Relaxed structures: Rh(001) on La2O3(0001) (A-type sesquioxide structure)

The metal film is strained to fit the substrate, and the learned potential PET-MAD placed it. DFT then relaxed the substrate's upper half and the film's two nearest planes, with the rest of the film rigid.

The substrate's slab alone (32 La and 48 O atoms), relaxed in r2SCAN+rVV10:
80
Lattice="7.8573 0 0 0 13.6093 0 0 0 29.1851" pbc="T T F"
O 0.005 2.272 5.5
O 3.934 2.272 5.5
O 1.97 5.675 5.5
O 5.899 5.675 5.5
O 0.005 9.077 5.5
O 3.934 9.077 5.5
O 1.97 12.479 5.5
O 5.899 12.479 5.5
La 1.982 1.147 6.103
La 5.91 1.147 6.103
La 0.017 4.549 6.103
La 3.946 4.549 6.103
La 1.982 7.951 6.103
La 5.91 7.951 6.103
La 0.017 11.354 6.103
La 3.946 11.354 6.103
O 1.945 3.388 7.606
O 5.874 3.388 7.606
O 3.91 6.79 7.606
O 7.838 6.79 7.606
O 1.945 10.192 7.606
O 5.874 10.192 7.606
O 3.91 13.595 7.606
O 7.838 13.595 7.606
La 0.004 2.271 9.084
La 3.933 2.271 9.084
La 1.968 5.673 9.084
La 5.897 5.673 9.084
La 0.004 9.076 9.084
La 3.933 9.076 9.084
La 1.968 12.478 9.084
La 5.897 12.478 9.084
O 1.964 1.134 9.743
O 5.893 1.134 9.743
O 0 4.536 9.743
O 3.929 4.536 9.743
O 1.964 7.939 9.743
O 5.893 7.939 9.743
O 0 11.341 9.743
O 3.929 11.341 9.743
O 0 2.268 11.527
O 3.929 2.268 11.527
O 1.964 5.671 11.527
O 5.893 5.671 11.527
O 0 9.073 11.527
O 3.929 9.073 11.527
O 1.964 12.475 11.527
O 5.893 12.475 11.527
La 1.965 1.132 12.184
La 5.894 1.132 12.184
La 0.001 4.534 12.184
La 3.929 4.534 12.184
La 1.965 7.937 12.184
La 5.894 7.937 12.184
La 0.001 11.339 12.184
La 3.929 11.339 12.184
O 3.924 0.007 13.665
O 7.852 0.007 13.665
O 1.959 3.409 13.665
O 5.888 3.409 13.665
O 3.924 6.812 13.665
O 7.852 6.812 13.665
O 1.959 10.214 13.665
O 5.888 10.214 13.665
La 3.927 2.256 15.169
La 7.856 2.256 15.169
La 1.963 5.658 15.169
La 5.891 5.658 15.169
La 3.927 9.061 15.169
La 7.856 9.061 15.169
La 1.963 12.463 15.169
La 5.891 12.463 15.169
O 1.961 1.128 15.774
O 5.89 1.128 15.774
O 3.925 4.53 15.774
O 7.854 4.53 15.774
O 1.961 7.933 15.774
O 5.89 7.933 15.774
O 3.925 11.335 15.774
O 7.854 11.335 15.774

The strained film alone (60 Rh atoms), relaxed in r2SCAN+rVV10:
60
Lattice="7.8573 0 0 0 13.6093 0 0 0 29.1851" pbc="T T F"
Rh 2.466 0.173 18.102
Rh 5.085 0.173 18.102
Rh 7.705 0.173 18.102
Rh 2.466 2.894 18.102
Rh 5.085 2.894 18.102
Rh 7.705 2.894 18.102
Rh 2.466 5.616 18.102
Rh 5.085 5.616 18.102
Rh 7.705 5.616 18.102
Rh 2.466 8.338 18.102
Rh 5.085 8.338 18.102
Rh 7.705 8.338 18.102
Rh 2.466 11.06 18.102
Rh 5.085 11.06 18.102
Rh 7.705 11.06 18.102
Rh 1.153 1.534 19.94
Rh 3.772 1.534 19.94
Rh 6.391 1.534 19.94
Rh 1.153 4.256 19.94
Rh 3.772 4.256 19.94
Rh 6.391 4.256 19.94
Rh 1.153 6.978 19.94
Rh 3.772 6.978 19.94
Rh 6.391 6.978 19.94
Rh 1.153 9.7 19.94
Rh 3.772 9.7 19.94
Rh 6.391 9.7 19.94
Rh 1.153 12.422 19.94
Rh 3.772 12.422 19.94
Rh 6.391 12.422 19.94
Rh 2.461 0.174 21.84
Rh 5.081 0.174 21.84
Rh 7.7 0.174 21.84
Rh 2.461 2.896 21.84
Rh 5.081 2.896 21.84
Rh 7.7 2.896 21.84
Rh 2.461 5.617 21.84
Rh 5.081 5.617 21.84
Rh 7.7 5.617 21.84
Rh 2.461 8.339 21.84
Rh 5.081 8.339 21.84
Rh 7.7 8.339 21.84
Rh 2.461 11.061 21.84
Rh 5.081 11.061 21.84
Rh 7.7 11.061 21.84
Rh 1.152 1.535 23.734
Rh 3.771 1.535 23.734
Rh 6.39 1.535 23.734
Rh 1.152 4.256 23.734
Rh 3.771 4.256 23.734
Rh 6.39 4.256 23.734
Rh 1.152 6.978 23.734
Rh 3.771 6.978 23.734
Rh 6.39 6.978 23.734
Rh 1.152 9.7 23.734
Rh 3.771 9.7 23.734
Rh 6.39 9.7 23.734
Rh 1.152 12.422 23.734
Rh 3.771 12.422 23.734
Rh 6.39 12.422 23.734
